Relaxed structures: R3m GeTe(11-20) on P63/m Si3N4(11-20)

3 cells of GeTe(11-20) on 2 of Si3N4(11-20), with [2-201] along [0001]; the film is strained by +2.5% and −4.2% in the plane and −0.7% along its normal. The learned potential PET-MAD placed the film on the substrate, for up to three pairs of terminations. DFT then relaxed up to 6 Å on each side of the interface, with the rest of the substrate held and the rest of the film rigid, and the same atoms of each slab alone.

The strained slab of R3m GeTe(11-20) alone (33 Ge and 33 Te atoms), relaxed in r2SCAN+rVV10:
66
Lattice="5.8054 0 0 0 13.1585 0 0 0 34.56" pbc="T T F"
Te 1.922 2.703 6.865
Te 1.923 7.091 6.864
Te 1.924 11.477 6.865
Ge 5.09 2.693 7.216
Ge 5.091 7.079 7.217
Ge 5.092 11.466 7.217
Ge 2.04 0.658 8.745
Ge 2.039 5.045 8.744
Ge 2.039 9.432 8.744
Te 4.865 0.458 8.988
Te 4.865 4.844 8.989
Te 4.865 9.231 8.988
Te 1.986 2.689 11.038
Te 1.986 7.075 11.037
Te 1.986 11.461 11.037
Ge 5.065 2.946 11.191
Ge 5.065 7.333 11.19
Ge 5.065 11.72 11.19
Te 4.892 0.538 13.134
Ge 2.077 0.845 13.132
Te 4.892 4.924 13.134
Ge 2.077 5.231 13.132
Te 4.892 9.311 13.134
Ge 2.077 9.618 13.132
Te 1.989 2.731 15.207
Ge 4.98 3.038 15.205
Te 1.989 7.117 15.207
Ge 4.98 7.425 15.205
Te 1.989 11.504 15.207
Ge 4.98 11.811 15.205
Te 4.892 0.538 17.279
Ge 2.077 0.845 17.278
Te 4.892 4.924 17.279
Ge 2.077 5.231 17.278
Te 4.892 9.311 17.279
Ge 2.077 9.618 17.278
Te 1.989 2.731 19.352
Ge 4.98 3.038 19.351
Te 1.989 7.117 19.352
Ge 4.98 7.425 19.351
Te 1.989 11.504 19.352
Ge 4.98 11.811 19.351
Te 4.892 0.538 21.425
Ge 2.077 0.845 21.424
Te 4.892 4.924 21.425
Ge 2.077 5.231 21.424
Te 4.892 9.311 21.425
Ge 2.077 9.618 21.424
Ge 5.052 2.935 23.364
Ge 5.052 7.322 23.364
Ge 5.052 11.708 23.364
Te 1.988 2.697 23.497
Te 1.988 7.083 23.497
Te 1.988 11.469 23.497
Te 4.867 0.481 25.535
Te 4.867 4.867 25.535
Te 4.867 9.253 25.535
Ge 2.029 0.651 25.822
Ge 2.029 5.038 25.822
Ge 2.029 9.424 25.822
Ge 5.06 2.73 27.311
Ge 5.06 7.116 27.311
Ge 5.06 11.502 27.311
Te 1.93 2.701 27.701
Te 1.93 7.087 27.701
Te 1.93 11.473 27.701

The interface (33 Ge, 80 N, 60 Si and 33 Te atoms), relaxed in r2SCAN+rVV10:
206
Lattice="5.8054 0 0 0 13.1585 0 0 0 56" pbc="T T F"
N 2.174 0.31 6.662
N 5.076 0.31 6.662
Si 0.723 1.399 6.655
Si 3.625 1.399 6.655
Si 2.177 12.026 7.481
Si 5.08 12.026 7.481
N 0.725 11.304 7.866
N 3.628 11.304 7.866
N 0.723 2.19 8.161
N 3.626 2.19 8.161
Si 2.175 2.754 8.997
Si 5.078 2.754 8.997
N 2.178 4.4 9.215
N 5.081 4.4 9.215
N 0.726 8.762 9.175
N 3.628 8.762 9.175
Si 0.726 10.371 9.489
Si 3.628 10.371 9.489
N 2.176 11.067 10.166
N 5.079 11.067 10.166
N 2.176 1.888 10.526
N 5.079 1.888 10.526
Si 0.725 7.73 10.524
Si 3.628 7.73 10.524
N 2.176 6.799 10.636
N 5.078 6.799 10.636
Si 2.176 5.08 10.764
Si 5.079 5.08 10.764
Si 0.725 1.514 11.382
Si 3.628 1.514 11.382
N 0.725 4.628 11.633
N 3.627 4.628 11.633
Si 2.177 12.023 11.626
Si 5.079 12.023 11.626
N 0.725 12.953 11.607
N 3.628 12.953 11.607
N 0.725 8.768 11.97
N 3.628 8.768 11.97
Si 2.177 9.241 12.76
Si 5.08 9.241 12.76
N 0.726 2.193 12.977
N 3.628 2.193 12.977
N 2.177 10.965 12.977
N 5.08 10.965 12.977
Si 0.726 3.907 13.193
Si 3.628 3.907 13.193
N 2.177 4.407 14
N 5.08 4.407 14
N 2.177 8.551 14.348
N 5.08 8.551 14.348
N 2.177 0.201 14.383
N 5.08 0.201 14.383
Si 0.726 1.149 14.354
Si 3.628 1.149 14.354
Si 2.177 11.636 14.57
Si 5.08 11.636 14.57
Si 0.726 8.101 15.184
Si 3.628 8.101 15.184
Si 2.177 5.43 15.399
Si 5.08 5.43 15.399
N 0.726 6.378 15.37
N 3.628 6.378 15.37
N 0.726 11.187 15.406
N 3.628 11.187 15.406
N 0.726 2.172 15.754
N 3.628 2.172 15.754
Si 2.177 2.672 16.561
Si 5.08 2.672 16.561
N 2.177 4.386 16.776
N 5.08 4.386 16.776
N 0.726 8.772 16.776
N 3.628 8.772 16.776
Si 0.726 10.487 16.991
Si 3.628 10.487 16.991
N 2.177 10.986 17.798
N 5.08 10.986 17.798
N 2.177 1.972 18.146
N 5.08 1.972 18.146
N 2.177 6.78 18.182
N 5.08 6.78 18.182
Si 0.726 7.729 18.153
Si 3.628 7.729 18.153
Si 2.177 5.057 18.368
Si 5.08 5.057 18.368
Si 0.726 1.522 18.982
Si 3.628 1.522 18.982
N 0.726 4.608 19.204
N 3.628 4.608 19.204
Si 2.177 12.009 19.197
Si 5.08 12.009 19.197
N 0.726 12.958 19.169
N 3.628 12.958 19.169
N 0.726 8.752 19.552
N 3.628 8.752 19.552
Si 2.177 9.251 20.359
Si 5.08 9.251 20.359
N 0.72 2.188 20.578
N 3.625 2.189 20.576
N 2.177 10.97 20.578
N 5.077 10.97 20.58
Si 0.722 3.908 20.784
Si 3.624 3.908 20.784
N 2.172 4.384 21.582
N 5.077 4.383 21.581
N 2.176 8.525 21.929
N 5.076 8.525 21.931
N 2.165 0.214 21.979
N 5.068 0.214 21.983
Si 0.714 1.157 21.959
Si 3.615 1.158 21.957
Si 2.173 11.653 22.166
Si 5.073 11.651 22.17
Si 0.724 8.056 22.785
Si 3.625 8.052 22.788
N 0.719 6.343 22.908
N 3.623 6.341 22.906
Si 2.171 5.413 23.002
Si 5.074 5.412 23.001
N 0.723 11.239 23.02
N 3.621 11.233 23.02
N 0.704 2.138 23.407
N 3.604 2.142 23.4
Si 2.155 2.765 24.143
Si 5.053 2.766 24.137
N 2.169 4.427 24.398
N 5.062 4.427 24.398
N 0.737 8.719 24.355
N 3.625 8.705 24.362
Si 0.737 10.385 24.532
Si 3.62 10.372 24.528
N 2.187 10.903 25.392
N 5.073 10.903 25.356
N 2.146 2.021 25.796
N 5.043 2.016 25.773
Si 0.688 1.469 26.445
Si 3.598 1.53 26.528
Si 5.107 12.021 26.585
N 0.756 12.925 26.613
Si 2.214 11.968 26.702
N 3.663 12.954 26.699
Te 0.099 6.314 28.411
Ge 2.842 6.329 28.821
Te 5.478 10.678 28.82
Ge 2.381 10.788 28.822
Ge 3.515 2.013 28.973
Te 0.389 2.059 28.975
Ge 5.681 8.279 30.405
Ge 0.163 4.608 30.562
Te 2.957 12.82 30.614
Te 3.115 4.178 30.667
Te 2.929 8.277 30.753
Ge 0.186 13 30.809
Te 0.116 1.932 32.822
Te 0.139 6.35 32.814
Te 0.055 10.649 32.778
Ge 3.125 10.929 32.847
Ge 3.008 2.181 32.879
Ge 3.118 6.523 32.853
Ge 0.168 0.031 34.848
Te 2.983 4.11 34.85
Ge 0.168 4.417 34.848
Te 2.983 8.496 34.85
Ge 0.168 8.803 34.848
Te 2.983 12.882 34.85
Te 0.08 1.917 36.922
Ge 3.071 2.224 36.921
Te 0.08 6.303 36.922
Ge 3.071 6.61 36.921
Te 0.08 10.689 36.922
Ge 3.071 10.996 36.921
Ge 0.168 0.031 38.994
Te 2.983 4.11 38.995
Ge 0.168 4.417 38.994
Te 2.983 8.496 38.995
Ge 0.168 8.803 38.994
Te 2.983 12.882 38.995
Te 0.08 1.917 41.068
Ge 3.071 2.224 41.067
Te 0.08 6.303 41.068
Ge 3.071 6.61 41.067
Te 0.08 10.689 41.068
Ge 3.071 10.996 41.067
Ge 0.168 0.031 43.139
Te 2.983 4.11 43.141
Ge 0.168 4.417 43.139
Te 2.983 8.496 43.141
Ge 0.168 8.803 43.139
Te 2.983 12.882 43.141
Ge 3.143 2.121 45.08
Ge 3.143 6.507 45.08
Ge 3.143 10.893 45.08
Te 0.078 1.882 45.213
Te 0.078 6.269 45.213
Te 0.078 10.655 45.213
Te 2.958 4.053 47.251
Te 2.958 8.439 47.251
Te 2.958 12.825 47.251
Ge 0.12 4.223 47.538
Ge 0.12 8.609 47.538
Ge 0.12 12.995 47.538
Ge 3.151 1.915 49.027
Ge 3.151 6.301 49.027
Ge 3.151 10.688 49.027
Te 0.021 1.887 49.417
Te 0.021 6.273 49.417
Te 0.021 10.659 49.417
